Relaxed structures: amorphous Hf52Y34Al14 oxide

A learned potential made each cell by melting and quenching, and DFT then relaxed it at 0 K.

A cell of the glass, with its volume free (Al5Hf19O65Y13), relaxed in r2SCAN+rVV10:
102
Lattice="10.682 0 0 0 10.682 0 0 0 10.682" pbc="T T T"
O 5.115 7.809 0.067
Hf 2.383 0.988 0.272
Hf 3.632 6.436 0.545
Hf 6.726 6.467 0.512
O 3.325 4.378 0.574
O 2.838 8.328 0.596
O 7.113 4.432 0.819
O 0.04 7.898 0.794
O 1.37 2.587 0.855
O 8.92 10.047 0.901
O 1.213 10.252 1.042
Y 7.702 1.216 1.146
O 9.306 2.789 1.316
Y 5.01 9.565 1.523
Hf 5.205 3.75 1.569
O 8.656 6.256 1.575
O 5.158 5.836 1.833
O 6.692 8.018 1.922
Hf 8.752 8.387 1.944
O 3.495 0.887 2.043
Hf 1.514 8.568 2.119
O 2.324 6.386 2.211
Hf 1.72 4.055 2.309
Hf 8.575 4.334 2.421
O 10.58 5.004 2.504
O 6.584 2.664 2.587
O 6.479 10.678 2.835
O 3.8 3.477 3.102
O 10.416 8.217 3.215
O 3.889 8.282 3.322
Al 2.293 1.105 3.373
O 9.138 0.406 3.464
O 1.217 2.459 3.456
O 1.709 10.077 3.543
O 7.144 5.169 3.625
Y 6.011 7.033 3.825
Al 2.96 6.562 3.908
O 7.93 8.559 3.948
Y 5.302 1.507 4.13
Al 7.604 10.384 4.222
O 9.292 3.566 4.323
O 1.901 5.005 4.315
Al 9.19 1.832 4.457
Y 10.617 6.283 4.453
O 3.28 0.875 4.795
O 4.336 5.897 4.778
O 1.86 7.624 4.782
Y 10.565 9.865 4.89
Hf 3.221 9.462 5.02
O 7.494 1.623 5.091
O 5.249 10.055 5.234
Hf 3.49 4.043 5.368
O 5.254 3.216 5.465
Y 7.287 4.021 5.537
O 8.567 6.104 5.625
O 8.403 10.086 5.845
O 10.249 1.444 5.87
O 6.147 7.757 5.997
Hf 8.155 8.094 6.044
O 10.221 8.034 6.052
O 1.59 9.904 6.228
O 2.157 2.783 6.327
Hf 0.235 3.405 6.318
O 0.283 5.432 6.55
O 3.646 8.266 6.775
Al 5.292 9.381 6.899
O 8.997 3.589 7.06
O 3.556 4.883 7.216
Y 1.404 7.651 7.171
Y 8.252 1.175 7.399
Y 2.017 0.885 7.584
O 6.967 5.008 7.556
Hf 9.098 5.711 7.631
Y 5.155 6.344 7.567
O 6.523 10.483 7.752
O 4.018 10.551 7.803
O 8.013 7.507 7.936
O 6.337 2.378 8.055
O 0.615 3.222 8.316
O 5.497 8.404 8.457
O 8.976 10.114 8.615
O 10.504 6.881 8.773
O 1.701 9.233 8.77
Y 2.561 4.18 9.048
Hf 5.226 1.035 9.09
O 3.265 2.014 9.223
O 3.098 6.654 9.206
Hf 7.359 9.139 9.203
Hf 6.998 3.8 9.342
Hf 3.594 8.758 9.259
O 0.664 1.017 9.602
O 8.508 2.217 9.6
O 8.779 4.963 9.571
O 5.627 5.433 9.726
Y 10.564 9.624 10.006
Hf 10.408 2.805 10.195
O 3.956 10.442 10.372
O 6.447 10.552 10.431
O 0.71 4.724 10.495
O 8.2 7.762 10.466
O 5.665 2.525 10.596
Hf 10.098 6.196 10.603

A cell of the glass, with its volume free (Al6Hf19O65Y12), relaxed in r2SCAN+rVV10:
102
Lattice="10.8747 0 0 0 10.8747 0 0 0 10.8747" pbc="T T T"
O 3.508 5.277 0.152
O 8.456 1.964 0.38
O 6.703 9.871 0.544
Y 4.177 10.765 0.482
O 1.258 9.892 0.572
O 0.134 1.338 0.797
Y 5.917 5.492 0.758
O 9.791 7.23 0.831
O 9.779 4.107 0.921
Hf 1.011 7.77 0.935
O 2.138 3.315 1.087
O 5.793 1.407 1.165
Hf 7.872 8.062 1.315
O 2.995 7.654 1.385
O 9.011 9.877 1.361
Hf 7.641 0.51 1.632
Al 9.939 2.512 1.678
O 5.821 7.571 1.723
Al 9.828 5.69 1.777
O 0.884 5.857 1.773
Hf 2.751 5.185 2.004
O 7.891 5.955 1.986
O 5.072 3.936 2.064
Hf 10.769 10.474 2.16
O 3.391 1.227 2.364
Al 4.862 2.244 2.45
Al 1.883 2.351 2.599
Al 4.325 7.768 2.625
O 0.516 8.665 2.712
O 9.233 1.318 2.79
O 0.162 2.94 3.046
O 4.074 6.124 3.185
O 1.129 0.712 3.339
O 8.15 8.222 3.349
O 7.008 0.041 3.466
O 2.607 3.803 3.496
O 9.93 5.823 3.586
O 4.189 9.098 3.806
Hf 7.904 6.228 4.121
O 5.198 2.181 4.167
Al 8.106 9.745 4.2
O 9.823 10.228 4.162
Y 5.129 4.559 4.342
Y 2.982 0.02 4.47
Y 0.634 4.535 4.478
O 7.395 4.328 4.633
Hf 10.445 1.379 4.695
O 1.679 6.478 4.717
Y 0.014 7.982 4.713
O 6.066 6.712 4.806
O 1.595 2.182 5.347
O 1.584 9.584 5.411
Y 6.251 0.894 5.521
O 10.119 3.176 5.713
O 8.926 7.056 5.682
O 7.116 9.506 5.662
Y 5.134 8.356 5.844
O 8.418 1.228 5.994
O 3.942 4.872 6.11
O 4.376 10.841 6.358
Hf 2.459 6.201 6.529
O 0.11 0.777 6.642
Y 8.121 3.491 6.557
O 9.858 9.492 6.646
O 0.928 4.782 6.772
Hf 0.913 2.745 7.116
O 0.848 7.532 7.092
Hf 8.296 8.384 7.065
O 5.506 2.371 7.254
O 6.615 4.922 7.299
O 3.604 7.667 7.25
Hf 0.95 9.56 7.284
Hf 9.3 0.504 7.833
O 6.425 7.895 7.84
Hf 4.766 4.339 7.891
O 2.726 2.688 7.977
Hf 3.965 1.054 8.112
O 9.152 4.649 8.317
O 2.29 10.69 8.309
O 7.837 10.089 8.411
O 8.241 2.164 8.548
O 2.907 5.249 8.483
O 9.005 7.2 8.502
Y 0.042 6.106 8.571
O 10.717 1.871 8.874
Hf 7.403 5.945 8.859
O 10.645 10.17 8.96
O 5.381 5.802 9.336
O 5.396 0.373 9.377
Hf 6.343 9.188 9.512
O 4.619 3.195 9.622
O 0.614 4.127 9.595
Y 3.509 7.102 9.608
Hf 9.515 3.374 9.841
Y 6.537 2.252 9.944
O 1.329 7.341 9.881
Hf 1.009 0.45 10.029
O 4.428 9.009 10.039
Hf 2.607 3.654 10.052
O 2.878 1.319 10.232
O 7.453 4.38 10.238
O 7.151 7.435 10.361

A cell of the glass, with its volume free (Al5Hf19O65Y13), relaxed in r2SCAN+rVV10:
102
Lattice="10.8309 0 0 0 10.8309 0 0 0 10.8309" pbc="T T T"
Hf 8.161 7.177 0.345
O 2.376 2.542 0.427
O 4.784 5.501 0.428
O 2.235 10.648 0.374
Hf 6.292 3.929 0.572
O 6.193 7.858 0.645
O 8.731 8.984 0.747
Y 0.49 6.43 0.76
Hf 9.215 2.126 0.858
Hf 3.925 1.155 1.046
Y 6.817 10.065 1.034
Al 2.941 8.846 1.249
O 10.158 4.051 1.32
O 2.085 5.182 1.314
O 7.335 5.594 1.478
O 5.893 1.283 1.61
O 1.207 8.373 1.606
O 0.178 1.591 1.859
Y 10.476 10.017 1.883
O 8.481 0.623 2.019
O 7.76 3.144 2.04
O 9.411 6.823 2.047
O 4.109 10.089 1.952
Hf 5.406 6.414 2.22
O 5.398 4.21 2.445
Y 1.425 3.557 2.492
O 3.73 7.605 2.452
Hf 8.929 4.792 2.679
O 3.142 1.941 2.777
Hf 7.044 1.535 3.309
O 6.615 7.616 3.448
O 0.222 5.62 3.471
O 6.611 10.327 3.459
O 9.475 9.225 3.719
O 1.116 10.64 3.77
Y 4.772 9.19 3.907
Al 2.476 0.931 3.991
O 2.78 4.429 3.964
O 9.258 3.323 4.149
Y 2.355 6.504 4.062
Hf 9.901 7.275 4.148
O 4.858 6.041 4.225
Hf 4.698 3.989 4.301
O 8.498 5.759 4.475
O 5.53 2.062 4.582
Y 10.313 1.405 4.687
O 8.233 0.857 4.844
O 3.686 0.061 4.916
Hf 7.932 9.689 4.972
O 1.647 1.991 5.162
O 0.69 7.682 5.228
Hf 6.635 6.638 5.299
O 3.378 8.176 5.285
O 6.483 4.457 5.478
O 8.659 7.824 5.78
O 6.234 8.781 5.823
Y 1.636 9.613 5.758
Hf 8.902 4.252 6.006
O 3.912 3.479 6.185
Hf 4.554 1.486 6.358
O 0.023 0.17 6.513
O 10.359 2.893 6.546
O 2.482 6.018 6.678
O 5.217 6.433 6.831
Al 3.738 7.511 6.879
O 7.685 5.907 7.042
O 8.231 10.084 6.979
Hf 1.192 1.87 7.199
O 2.941 0.712 7.268
Al 3.083 4.492 7.334
O 10.072 5.637 7.265
O 5.66 0.332 7.531
O 7.938 3.45 7.544
Hf 6.111 4.606 7.62
Al 8.803 7.203 7.555
O 2.172 8.408 7.643
Hf 0.88 6.8 7.827
O 5.469 2.688 7.893
Hf 6.573 9.421 7.875
O 10.22 8.201 8.132
O 4.67 8.577 8.102
O 2.006 3.437 8.226
Y 9.736 10.338 8.542
O 4.215 5.063 8.59
O 1.02 0.477 8.806
O 7.53 7.845 8.84
Y 3.064 9.936 9.097
Y 9.119 4.259 9.188
Hf 6.087 1.459 9.332
O 1.446 6.041 9.514
O 7.32 10.619 9.52
O 6.826 5.034 9.595
Y 5.123 7.009 9.696
O 10.394 2.697 9.964
O 4.73 0.199 10.144
O 9.536 6.19 10.135
O 7.628 2.582 10.333
Y 2.994 4.401 10.328
O 3.436 8.241 10.495
Hf 0.942 1.312 10.61
O 4.862 2.767 10.572
O 10.014 0.265 10.727

A cell of the glass, with its volume free (Al6Hf19O65Y12), relaxed in r2SCAN+rVV10:
102
Lattice="11.0177 0 0 0 11.0177 0 0 0 11.0177" pbc="T T T"
O 5.627 6.87 0.054
O 8.285 8.836 0.348
O 4.927 10.071 0.341
Hf 2.741 4.394 0.359
Hf 9.918 4.928 0.657
O 10.311 7.069 0.71
O 0.801 4.181 0.899
O 8.054 6.029 0.918
O 9.014 3.246 1.326
Y 6.948 10.488 1.327
Y 10.61 10.987 1.366
O 3.787 1.228 1.504
Y 1.156 8.008 1.517
O 4.248 3.897 1.587
O 6.505 1.963 1.817
O 2.367 5.925 1.903
O 3.519 8.316 1.89
Y 6.368 5.061 2.057
Hf 8.766 7.679 2.079
Hf 3.569 10.346 2.228
O 8.771 0.504 2.261
Al 4.82 2.386 2.282
O 1.517 10.109 2.25
O 10.229 9.039 2.602
O 10.183 5.493 2.675
O 7.578 9.104 2.849
O 5.223 6.536 2.855
Hf 8.168 2.376 3.008
O 5.436 10.276 3.03
Al 3.532 6.829 3.112
Hf 1.07 4.897 3.28
O 7.847 6.723 3.614
O 7.302 4.01 3.746
O 1.487 7.769 3.734
O 0.019 0.455 3.912
O 4.624 2.286 3.999
O 1.389 3.077 3.974
Y 8.963 10.283 4.229
O 3.122 10.742 4.181
O 2.843 5.371 4.303
Y 6.08 8.005 4.288
Hf 1.309 9.766 4.314
O 7.542 1.098 4.523
O 9.561 3.054 4.572
Y 9.097 5.386 4.667
O 3.913 7.655 4.7
Y 5.354 0.405 4.876
O 0.355 5.556 5.054
Hf 0.143 1.936 5.169
Y 3.383 3.39 5.373
O 10.656 9.428 5.472
Hf 2.149 6.9 5.566
O 7.527 9.396 5.556
O 2.215 9.014 6.034
Y 7.912 2.468 6.243
O 4.936 4.644 6.247
O 1.747 1.731 6.363
O 6.432 7.112 6.406
O 9.238 7.227 6.495
O 9.777 1.15 6.596
O 5.843 1.757 6.63
O 8.002 4.685 6.663
O 5.224 10.135 6.732
Al 6.366 5.415 6.796
Al 10.604 8.355 6.806
O 0.718 7.078 7.121
Hf 7.702 8.393 7.222
O 3.104 6.352 7.304
Hf 3.48 9.549 7.51
O 3.154 3.496 7.653
O 0.163 3.638 7.969
Al 4.056 4.977 7.961
Y 9.884 5.388 7.964
Hf 5.995 0.534 8.143
O 9.848 9.217 8.21
Hf 1.604 2.398 8.267
O 7.521 10.199 8.325
O 7.859 1.748 8.368
O 3.769 0.333 8.51
Hf 9.381 0.328 8.499
O 5.765 5.346 8.491
O 1.708 9.069 8.554
O 0.509 0.642 8.899
Hf 1.896 6.989 8.878
O 4.233 8.344 8.87
O 8.18 7.124 8.978
O 10.994 6.541 9.457
O 3.088 5.34 9.647
Al 1.202 10.241 9.711
O 8.881 4.55 9.859
O 5.824 1.252 10.056
Hf 6.96 5.776 10.081
Hf 9.649 8.124 10.088
O 2.653 2.597 10.225
O 9.204 0.698 10.473
Hf 3.85 0.957 10.498
Y 7.727 2.505 10.543
O 2.32 7.651 10.715
O 0.014 9.488 10.775
Hf 4.253 8.222 10.888
O 2.433 10.628 10.869
O 6.391 4.131 10.964

A cell of the glass, with its volume free (Al5Hf19O65Y13), relaxed in r2SCAN+rVV10:
102
Lattice="10.8735 0 0 0 10.8735 0 0 0 10.8735" pbc="T T T"
O 10.068 0.095 0.073
O 8.087 3.483 0.113
Y 1.302 9.897 0.103
O 4.324 1.813 0.247
O 1.677 1.335 0.338
Y 6.441 1.773 0.403
Al 0.718 2.797 0.374
O 1.922 4.076 0.568
O 6.185 6.445 0.764
O 1.008 7.342 0.959
O 10.337 5.394 1.156
O 7.74 0.23 1.293
O 10.287 2.572 1.531
O 8.003 8.545 1.601
Hf 9.682 7.471 1.708
O 3.317 6.258 1.826
O 2.658 10.15 1.78
Hf 5.025 5.111 1.867
Hf 1.461 5.538 1.905
O 5.55 8.821 1.94
O 10.516 9.45 1.979
Hf 9.551 0.669 2.106
O 6.705 3.905 2.113
Hf 8.807 4.054 2.056
Al 6.709 7.433 2.117
Y 3.282 1.375 2.232
O 5.547 1.239 2.468
O 8.146 6.192 2.506
Y 3.515 8.385 2.508
O 4.316 3.609 2.967
Y 6.613 10.283 3.133
O 8.312 2.193 3.153
O 5.65 6.507 3.383
O 1.949 2.667 3.544
O 0.176 0.633 3.569
Hf 6.126 2.758 3.74
O 10.158 7.407 3.672
O 1.567 5.52 3.819
O 9.573 4.515 3.915
O 8.797 10.343 3.92
Hf 0.031 9.486 3.988
O 1.823 8.502 4.147
O 4.539 8.998 4.401
O 3.254 0.495 4.596
Hf 8.337 6.007 4.637
O 7.314 8.268 4.622
Y 3.033 4.226 4.824
O 7.254 4.22 4.903
O 6.238 1.054 5.01
Hf 1.375 1.484 5.016
Y 8.967 2.689 5.307
Hf 5.51 7.407 5.281
O 4.935 3.23 5.355
Y 0.602 6.698 5.363
Hf 3.012 9.453 5.692
O 4.288 5.855 5.823
O 10.149 8.799 5.786
Hf 8.299 9.699 5.892
O 1.125 10.449 5.865
Hf 4.47 1.383 6.121
O 0.081 2.639 6.085
O 9.539 6.161 6.214
O 2.671 2.492 6.326
O 8.745 0.69 6.426
O 6.948 6.429 6.391
O 1.839 5.265 6.572
O 1.783 8.047 6.845
O 4.348 8.154 6.822
Y 6.065 4.331 6.92
O 6.653 10.021 7.046
O 3.788 10.659 7.112
O 8.003 3.142 7.34
Hf 3.212 6.533 7.569
Hf 0.257 9.439 7.561
O 5.561 2.075 7.716
Y 1.197 3.539 7.733
Hf 7.221 0.981 7.815
O 9.116 9.129 7.994
Y 8.43 6.926 8.093
O 4.422 5.042 8.376
O 0.435 0.263 8.542
Y 4.886 9.472 8.692
O 7.188 5.183 8.89
O 9.997 5.341 8.86
O 2.73 2.801 9.133
O 8.545 1.564 9.239
Hf 8.719 3.761 9.168
O 1.963 5.528 9.21
O 0.78 8.341 9.221
O 4.033 7.445 9.305
O 6.724 7.951 9.286
Al 10.194 1.111 9.533
O 6.478 0.052 9.595
O 10.735 2.838 9.644
O 3.135 10.465 9.732
Hf 5.616 6.263 9.754
Al 3.174 4.338 9.893
Al 3.081 1.31 10.029
Hf 0.317 6.592 10.002
O 9.417 7.547 10.444
Y 8.053 9.489 10.446
O 4.609 4.663 10.829
